Relaxed surfaces of FeNiGa6 (Pmn21)

Miller indices refer to the conventional cell with roughly a = 6.4 Å, b = 6.2 Å, c = 6.2 Å. A slab's termination, or an adsorbate's site, needn't be the most stable one. Unless it was free, the lattice is the bulk crystal's, which may come from another functional.

A (111) slab (12 Fe, 72 Ga and 12 Ni atoms), relaxed in r2SCAN+rVV10 with the first 32 atoms held:
96
Lattice="8.8965 0 0 -0.3048 15.2943 0 0 0 24.2328" pbc="T T F"
Ga 2.105 2.685 10.687
Ga 6.401 10.332 10.687
Ga 2.745 0.003 10.752
Ga 4.7 3.562 10.807
Ga 7.04 7.65 10.752
Ga 0.1 11.209 10.807
Ga 7.351 4.811 11.037
Ga 2.75 12.458 11.037
Ga 2.902 5.666 11.648
Ga 7.198 13.313 11.648
Ga 8.826 0.346 11.715
Ga 4.225 7.993 11.715
Ni 6.362 0.247 11.983
Ni 1.762 7.894 11.983
Ga 4.378 1.408 12.474
Ga 7.193 2.43 12.487
Ga 8.673 9.055 12.474
Ga 2.592 10.078 12.487
Ni 1.914 1.188 12.655
Fe 3.24 3.56 12.663
Ni 6.21 8.835 12.655
Fe 7.536 11.207 12.663
Ga 0.252 6.288 12.755
Ga 4.548 13.935 12.755
Ga 0.853 3.463 12.923
Ga 5.148 11.111 12.923
Fe 7.689 4.533 13.358
Fe 3.088 12.18 13.358
Ga 5.301 4.318 13.534
Ga 6.553 6.686 13.546
Ga 0.7 11.966 13.534
Ga 1.952 14.333 13.546
Ga 6.807 5.001 6.888
Ga 2.206 12.648 6.888
Ga 6.813 2.534 7.033
Ga 2.212 10.181 7.033
Ga 0.121 6.416 7.169
Ga 4.417 14.063 7.169
Ga 6.758 0.101 7.451
Ga 2.157 7.748 7.451
Ga 4.27 2.932 8.104
Ga 8.566 10.579 8.104
Ga 2.941 0.708 8.164
Ga 7.237 8.355 8.164
Ni 1.887 2.804 8.43
Ni 6.183 10.451 8.43
Ga 2.577 5.026 8.646
Ga 6.873 12.673 8.646
Ga 0.27 1.134 8.694
Ga 8.727 3.944 8.691
Ga 4.566 8.782 8.694
Ga 4.126 11.591 8.691
Fe 7.533 6.134 9.003
Fe 2.932 13.781 9.003
Ni 6.257 3.791 9.135
Ni 1.657 11.438 9.135
Ga 5.148 5.998 9.174
Ga 0.547 13.646 9.174
Fe 3.1 7.118 9.621
Fe 7.395 14.765 9.621
Ga 6.693 1.641 9.95
Ga 0.729 6.79 9.972
Ga 2.093 9.288 9.95
Ga 5.025 14.437 9.972
Ga 6.767 0.115 14.265
Ga 2.166 7.762 14.265
Ga 2.745 4.962 14.414
Ga 7.041 12.609 14.414
Ga 0.52 0.996 14.532
Ga 4.816 8.643 14.532
Ga 3.072 2.17 14.69
Ga 7.367 9.818 14.69
Ga 7.454 3.105 15.338
Ga 2.854 10.752 15.338
Ni 6.297 5.303 15.547
Ga 8.75 5.485 15.481
Ni 1.696 12.95 15.547
Ga 4.149 13.132 15.481
Ni 1.957 6.254 16.128
Ni 6.253 13.901 16.128
Fe 7.759 0.933 16.267
Ga 4.341 6.404 16.277
Fe 3.159 8.58 16.267
Ga -0.26 14.051 16.277
Ga 5.083 3.486 16.568
Ga 7.074 7.313 16.614
Ga 0.483 11.133 16.568
Ga 2.473 14.96 16.614
Ga 5.349 0.638 16.72
Ga 0.749 8.285 16.72
Fe 3.3 1.96 17.034
Fe 7.595 9.607 17.034
Ga 0.957 1.716 17.129
Ga 2.34 4.145 17.057
Ga 5.253 9.364 17.129
Ga 6.635 11.792 17.057

A (111) slab (12 Fe, 72 Ga and 12 Ni atoms), relaxed in r2SCAN+rVV10 with the first 32 atoms held:
96
Lattice="8.8965 0 0 -0.3048 15.2943 0 0 0 24.3808" pbc="T T F"
Ga 2.902 0.603 10.687
Ga 7.198 8.25 10.687
Ga 4.225 2.931 10.755
Ga 8.521 10.578 10.755
Ni 1.762 2.831 11.022
Ni 6.057 10.478 11.022
Ga 8.673 3.993 11.513
Ga 2.592 5.015 11.526
Ga 4.073 11.64 11.513
Ga 6.888 12.662 11.526
Ni 6.21 3.772 11.694
Fe 7.536 6.145 11.702
Ni 1.609 11.419 11.694
Fe 2.936 13.792 11.702
Ga 0.252 1.225 11.794
Ga 4.548 8.872 11.794
Ga 5.148 6.048 11.962
Ga 0.548 13.695 11.962
Fe 3.088 7.117 12.397
Fe 7.384 14.764 12.397
Ga 6.553 1.623 12.585
Ga 0.7 6.903 12.573
Ga 1.952 9.27 12.585
Ga 4.996 14.55 12.573
Ga 2.105 2.685 13.344
Ga 6.401 10.332 13.344
Ga 2.745 0.003 13.409
Ga 7.04 7.65 13.409
Ga 4.7 3.562 13.464
Ga 0.1 11.209 13.464
Ga 7.351 4.811 13.694
Ga 2.75 12.458 13.694
Ga 7.203 3.275 7.224
Ga 2.603 10.922 7.224
Ga 8.515 5.677 7.26
Ga 3.914 13.325 7.26
Ni 6.148 5.381 7.492
Ni 1.547 13.028 7.492
Ga 3.983 6.433 7.584
Ga 8.279 14.081 7.584
Ga 2.242 0.026 7.815
Ga 4.528 3.701 7.773
Ga 6.538 7.674 7.815
Ga -0.073 11.348 7.773
Ga 5.076 0.916 8.018
Fe 7.563 1.035 8.033
Ga 0.476 8.563 8.018
Fe 2.962 8.683 8.033
Ni 1.625 6.448 8.193
Ni 5.921 14.096 8.193
Ga 2.054 4.218 8.663
Ga 6.35 11.865 8.663
Fe 3.121 2.048 8.778
Fe 7.417 9.695 8.778
Ga 0.702 1.921 8.911
Ga 4.998 9.568 8.911
Ga 6.49 5.222 9.733
Ga 1.889 12.869 9.733
Ga 6.824 2.472 9.804
Ga 2.223 10.119 9.804
Ga 0.149 6.302 9.927
Ga 4.445 13.949 9.927
Ga 2.806 7.406 10.065
Ga 7.102 15.053 10.065
Ga 2.833 5.65 14.305
Ga 7.129 13.297 14.305
Ga 8.798 0.404 14.357
Ga 4.197 8.051 14.357
Ni 6.38 0.246 14.757
Ni 1.779 7.893 14.757
Ni 1.896 1.199 15.222
Ga 4.353 1.387 15.226
Ni 6.192 8.846 15.222
Ga 8.649 9.034 15.226
Fe 3.227 3.534 15.304
Fe 7.523 11.181 15.304
Ga 0.76 3.451 15.542
Ga 5.056 11.098 15.542
Ga 7.096 2.332 15.678
Ga 2.495 9.98 15.678
Ga 0.374 6.283 15.796
Ga 4.67 13.93 15.796
Fe 7.603 4.617 15.997
Fe 3.002 12.264 15.997
Ga 5.278 4.383 16.055
Ga 0.678 12.03 16.055
Ga 6.572 6.741 16.152
Ga 1.971 14.388 16.152
Ga 2.982 7.321 16.863
Ga 7.278 14.968 16.863
Ga 2.605 4.926 17.12
Ga 6.901 12.573 17.12
Ga 0.493 1.275 17.303
Ga 4.789 8.922 17.303
Ga 2.752 2.284 17.431
Ga 7.048 9.932 17.431

A (100) slab (8 Fe, 48 Ga and 8 Ni atoms), relaxed in r2SCAN+rVV10 with the first 24 atoms held:
64
Lattice="6.1821 0 0 0 12.4443 0 0 0 26.9843" pbc="T T F"
Fe 5.268 0.598 11.936
Ga 3.167 1.675 11.936
Ni 0.995 2.533 11.936
Ga 5.982 4.603 11.936
Fe 5.268 6.82 11.936
Ga 3.167 7.897 11.936
Ni 0.995 8.755 11.936
Ga 5.982 10.825 11.936
Ga 0.938 0.525 13.468
Ga 5.267 2.458 13.517
Ga 0.938 6.748 13.468
Ga 5.267 8.681 13.517
Ga 2.176 3.764 13.555
Ga 4.029 5.697 13.604
Ga 2.176 9.986 13.555
Ga 4.029 11.919 13.604
Ga 2.89 1.619 15.135
Ni 4.086 3.689 15.135
Ga 0.076 4.547 15.135
Fe 2.177 5.625 15.135
Ga 2.89 7.842 15.135
Ni 4.086 9.911 15.135
Ga 0.076 10.769 15.135
Fe 2.177 11.847 15.135
Ga 2.277 3.685 7.15
Ga 2.277 9.907 7.15
Ga 4.284 5.663 7.432
Ga 4.284 11.885 7.432
Ga 0.338 0.841 7.832
Ga 0.338 7.063 7.832
Ga 3.13 1.583 8.284
Ga 0.081 4.188 8.271
Ga 3.13 7.805 8.284
Ga 0.081 10.41 8.271
Fe 2.148 5.655 8.673
Fe 2.148 11.877 8.673
Ni 4.036 3.71 8.882
Ni 4.036 9.932 8.882
Ga 2.031 3.714 10.173
Ga 2.031 9.936 10.173
Ga 5.318 2.368 10.252
Ga 3.989 5.708 10.276
Ga 5.318 8.59 10.252
Ga 3.989 11.93 10.276
Ga 1.032 0.451 10.5
Ga 1.032 6.673 10.5
Ga 4.086 5.724 16.634
Ga 4.086 11.947 16.634
Ga 0.896 0.523 16.771
Ga 2.212 3.804 16.76
Ga 0.896 6.746 16.771
Ga 2.212 10.026 16.76
Ga 5.076 2.561 16.942
Ga 5.076 8.783 16.942
Ni 0.92 2.515 18.128
Ni 0.92 8.737 18.128
Fe 5.265 0.621 18.341
Fe 5.265 6.843 18.341
Ga 0.024 4.651 18.531
Ga 0.024 10.873 18.531
Ga 3.073 1.588 18.6
Ga 3.073 7.81 18.6
Ga 0.806 0.991 19.939
Ga 0.806 7.213 19.939

A (110) slab (12 Fe, 72 Ga and 12 Ni atoms, net moment 0.2 μB), relaxed in r2SCAN+rVV10:
96
Lattice="6.1821 0 0 0 17.8488 0 0 0 27.6131" pbc="T T F"
Ga 5.981 5.666 7.323
Ga 3.894 10.142 7.378
Ga 5.539 14.637 7.413
Ga 4.061 16.671 7.436
Ga 4.173 7.494 7.515
Ga 5.332 12.116 7.461
Fe 2.27 8.798 8.645
Fe 2.161 17.675 8.591
Ga 2.186 6.345 8.75
Ga 2.184 15.218 8.655
Ga 0.872 1.916 8.785
Ga 1.005 10.842 8.78
Ni 0.891 13.284 8.788
Ni 0.999 4.355 8.868
Ga 3.184 3.535 9.012
Ga 3.152 12.614 8.953
Ga 6.163 8.149 9.05
Ga 6.141 16.861 9.09
Ga 4.067 0.98 9.448
Ga 5.165 5.319 9.87
Fe 5.253 2.958 10.035
Ga 5.166 14.276 10.046
Ni 4.097 7.385 10.111
Ga 3.91 9.913 10.083
Fe 5.23 11.867 10.084
Ni 4.009 16.316 10.116
Ga 2.017 8.363 11.026
Ga 2.091 17.489 11.003
Ga 0.935 3.883 11.202
Ga 0.967 12.839 11.159
Ga 6.029 1.292 11.429
Ga 2.833 5.832 11.412
Ga 0.064 10.273 11.445
Ga 2.813 14.83 11.479
Ga 3.986 3.322 11.962
Ga 5.292 7.71 12.043
Ga 3.951 12.265 11.989
Ga 5.25 16.626 12.036
Ni 1 8.888 13.115
Ni 0.985 17.828 13.078
Fe 2.16 4.399 13.154
Fe 2.138 13.334 13.15
Ga 2.14 1.99 13.462
Ga 2.128 10.917 13.49
Ga 0.917 15.327 13.505
Ga 0.969 6.396 13.566
Ga 0.034 3.709 13.841
Ga 3.125 8.253 13.772
Ga 3.102 17.171 13.757
Ga 0.011 12.64 13.856
Ga 4.06 5.566 14.047
Ga 5.219 1.045 14.123
Ga 4.008 14.484 14.108
Ga 5.231 9.972 14.151
Ni 4.091 3.074 14.498
Fe 5.251 7.563 14.459
Ni 4.076 11.983 14.535
Fe 5.229 16.477 14.463
Ga 2.201 4.252 15.57
Ga 2.159 13.185 15.577
Ga 0.86 17.546 15.624
Ga 0.895 8.64 15.651
Ga 5.904 14.981 16.134
Ga 3.155 1.689 16.168
Ga 5.924 6.13 16.201
Ga 2.938 10.67 16.184
Ga 4.026 8.079 16.411
Ga 4.058 16.972 16.454
Ga 5.108 3.599 16.587
Ga 5.182 12.322 16.61
Fe 2.139 0.095 17.529
Ga 0.819 2.049 17.53
Ni 1.006 4.577 17.502
Ni 0.918 13.495 17.497
Fe 2.162 9.004 17.578
Ga 2.075 15.534 17.568
Ga 2.074 6.643 17.743
Ga 0.976 10.982 18.165
Ga 3.05 12.95 18.523
Ga 3.072 3.813 18.563
Ga 0.093 8.427 18.601
Ni 4.09 7.607 18.745
Ga 0.061 17.197 18.66
Ga 4.096 1.12 18.833
Ga 3.963 10.046 18.828
Ni 3.982 16.527 18.825
Ga 5.277 5.617 18.864
Fe 5.361 3.164 18.968
Fe 5.252 12.136 19.022
Ga 5.275 14.593 18.958
Ga 1.082 4.468 20.098
Ga 0.803 1.82 20.236
Ga 0.97 13.14 20.177
Ga 2.448 15.174 20.2
Ga 2.241 17.695 20.152
Ga 2.89 6.296 20.29

A (101) slab (12 Fe, 72 Ga and 12 Ni atoms, net moment 1.3 μB), relaxed in r2SCAN+rVV10 with the first 36 atoms held:
96
Lattice="8.8965 0 0 0 12.4443 0 0 0 27.4769" pbc="T T F"
Ga 2.902 0.525 11.516
Ga 7.351 5.697 11.516
Ga 2.902 6.748 11.516
Ga 7.351 11.919 11.516
Ga 0.252 1.675 12.055
Ga 4.7 4.547 12.055
Ga 0.252 7.897 12.055
Ga 4.7 10.769 12.055
Ga 6.553 2.458 12.467
Ga 2.105 3.764 12.467
Ga 6.553 8.681 12.467
Ga 2.105 9.986 12.467
Fe 7.689 0.598 13.566
Fe 3.24 5.625 13.566
Fe 7.689 6.82 13.566
Fe 3.24 11.847 13.566
Ga 5.301 0.525 13.833
Ga 0.853 5.697 13.833
Ga 5.301 6.748 13.833
Ga 0.853 11.919 13.833
Ga 2.745 1.619 14.079
Ga 7.193 4.603 14.079
Ga 2.745 7.842 14.079
Ga 7.193 10.825 14.079
Ga 8.826 2.458 14.663
Ga 4.378 3.764 14.663
Ga 8.826 8.681 14.663
Ga 4.378 9.986 14.663
Ni 6.362 2.533 14.938
Ni 1.914 3.689 14.938
Ni 6.362 8.755 14.938
Ni 1.914 9.911 14.938
Ga 7.503 0.525 15.961
Ga 3.055 5.697 15.961
Ga 7.503 6.748 15.961
Ga 3.055 11.919 15.961
Ga 6.389 0.208 7.071
Ga 1.94 12.237 7.071
Ga 4.564 1.901 7.481
Ga 0.115 10.543 7.481
Ga 8.893 3.973 7.776
Ga 4.444 8.471 7.776
Ga 2.004 2.542 7.929
Ga 6.452 9.902 7.929
Ga 6.182 3.751 7.961
Ga 1.734 8.694 7.961
Fe 3.123 0.615 9.06
Fe 7.567 5.501 9.105
Fe 3.119 6.943 9.105
Fe 7.572 11.83 9.06
Ga 5.172 5.769 9.284
Ga 0.724 6.675 9.284
Ga 7.05 1.683 9.431
Ga 2.598 4.634 9.416
Ga 7.046 7.811 9.416
Ga 2.602 10.761 9.431
Ga 0.709 0.561 9.485
Ga 5.157 11.884 9.485
Ga 4.254 2.461 10.192
Ga 8.702 9.984 10.192
Ga 8.701 3.767 10.432
Ga 4.253 8.677 10.432
Ni 1.823 2.54 10.508
Ni 6.214 3.689 10.539
Ni 1.766 8.756 10.539
Ni 6.271 9.904 10.508
Ga 2.33 2.337 16.725
Ga 6.778 10.107 16.725
Ga 6.971 3.804 16.777
Ga 2.522 8.64 16.777
Ga 5.165 1.721 16.886
Ga 0.717 10.723 16.886
Ga 0.886 4.621 17.09
Ga 5.334 7.823 17.09
Fe 3.288 0.678 18.012
Fe 7.65 5.669 18.023
Fe 3.202 6.776 18.023
Fe 7.736 11.766 18.012
Ga 5.094 5.359 18.142
Ga 0.646 7.086 18.142
Ga 0.861 0.57 18.434
Ga 5.309 11.875 18.434
Ga 7.259 1.395 18.987
Ni 1.826 2.695 18.957
Ni 6.289 3.503 19.029
Ni 1.841 8.941 19.029
Ni 6.274 9.749 18.957
Ga 2.81 11.049 18.987
Ga 4.187 2.545 19.277
Ga 8.653 3.696 19.292
Ga 4.205 8.748 19.292
Ga 8.636 9.9 19.277
Ga 2.615 4.829 19.404
Ga 7.063 7.615 19.404
Ga 6.621 5.33 20.472
Ga 2.172 7.115 20.472
